Relaxed structures from a DFT study of the aqueous cleavage of the Zr-O bond of Zr(OH)3-OZr(OH)3 (a cluster model of ZrO2) by HBr; 3 further explicit waters, its parts already together

They can include metastable forms and fragments. Learned potentials proposed many of the starting structures.

The reactants' complex (1 Br, 13 H, 10 O and 2 Zr atoms, singlet), relaxed in B3LYP-D4 in a continuum of water:
26
pbc="F F F"
O 2.1 1.485 -2.245
Zr 0.35 1.771 -1.338
O 0.649 2.392 0.548
O -0.205 3.389 -2.323
O 0.379 -0.306 -0.755
Zr -0.651 -1.491 0.755
O 0.043 0.289 2.018
O -2.383 -0.637 0.098
O 1.537 -2.164 1.255
Br 3.418 -1.539 -1.366
O -1.239 -2.161 2.542
O -0.704 -3.177 -0.303
O -1.76 1.122 -1.664
H 2.647 0.692 -2.075
H 0.497 3.294 0.868
H -0.882 3.817 -2.861
H -0.433 0.502 2.834
H 0.271 1.151 1.56
H 2.196 -2.04 0.526
H -3.152 -0.455 0.656
H 1.222 -0.732 -1.033
H -1.189 -1.8 3.437
H 1.929 -1.737 2.035
H -0.089 -3.919 -0.383
H -2.119 0.442 -0.992
H -2.432 1.809 -1.793

The products' complex (1 Br, 13 H, 10 O and 2 Zr atoms, singlet), relaxed in B3LYP-D4 in a continuum of water:
26
pbc="F F F"
O 0.563 -1.898 -1.147
Zr 2.085 -0.548 -1.329
O 1.869 -0.424 0.936
O 1.466 1.394 -1.114
O 3.956 -1.163 -0.907
Zr -2.044 0.653 1.272
O -1.107 1.325 -0.678
O -2.627 2.477 1.769
O -2.942 -0.335 2.738
Br -4.128 0.232 -0.514
O -1.276 -1.383 0.608
O -0.116 0.843 1.968
O 2.272 -0.58 -3.272
H 0.216 -2.328 -1.943
H 1.08 0.07 1.356
H 1.638 2.025 -1.829
H -0.11 1.38 -0.84
H -1.536 1.151 -1.529
H -3.126 -1.262 2.939
H -2.521 3.377 1.434
H 4.307 -1.176 -0.005
H -0.58 -1.585 -0.099
H 2.005 -1.231 1.455
H 0.185 1.718 2.256
H 2.298 -0.558 -4.234
H -1.826 -2.174 0.71

An intermediate (1 Br, 13 H, 10 O and 2 Zr atoms, singlet), relaxed in B3LYP-D4 in a continuum of water:
26
pbc="F F F"
O -1.08 -3.354 1.478
Zr -1.331 -1.602 0.51
O -0.033 -0.805 2.252
O -2.249 -2.292 -1.126
O -0.819 0.387 -0.261
Zr 0.948 1.63 -0.406
O 0.097 1.95 -2.571
O 2.143 3.144 -0.85
O 1.477 1.194 1.489
Br -0.982 3.554 0.306
O 0.708 -2.036 -0.433
O 1.972 0.079 -1.256
O -2.966 -0.856 1.393
H -0.48 -3.59 2.198
H 0.59 -0.041 2.052
H -1.948 -2.853 -1.852
H -0.755 1.535 -2.787
H 0.06 2.847 -2.939
H 2.052 1.674 2.1
H 2.109 4.087 -1.054
H -1.624 0.928 -0.233
H 1.263 -1.265 -0.782
H 0.472 -1.454 2.765
H 2.147 0.049 -2.208
H -3.079 -0.286 2.165
H 1.306 -2.624 0.051

A reactant or product on its own (1 Br, 3 H, 3 O and 1 Zr atoms, singlet), relaxed in B3LYP-D4 in a continuum of water:
8
pbc="F F F"
O 0.065 -1.589 -1.041
Zr -0.203 0.073 -0.047
O 1.027 1.484 -0.617
O -0.152 -0.214 1.888
Br -2.616 0.897 -0.633
H 0.029 -2.511 -0.742
H 1.598 1.542 -1.398
H 0.251 0.318 2.59
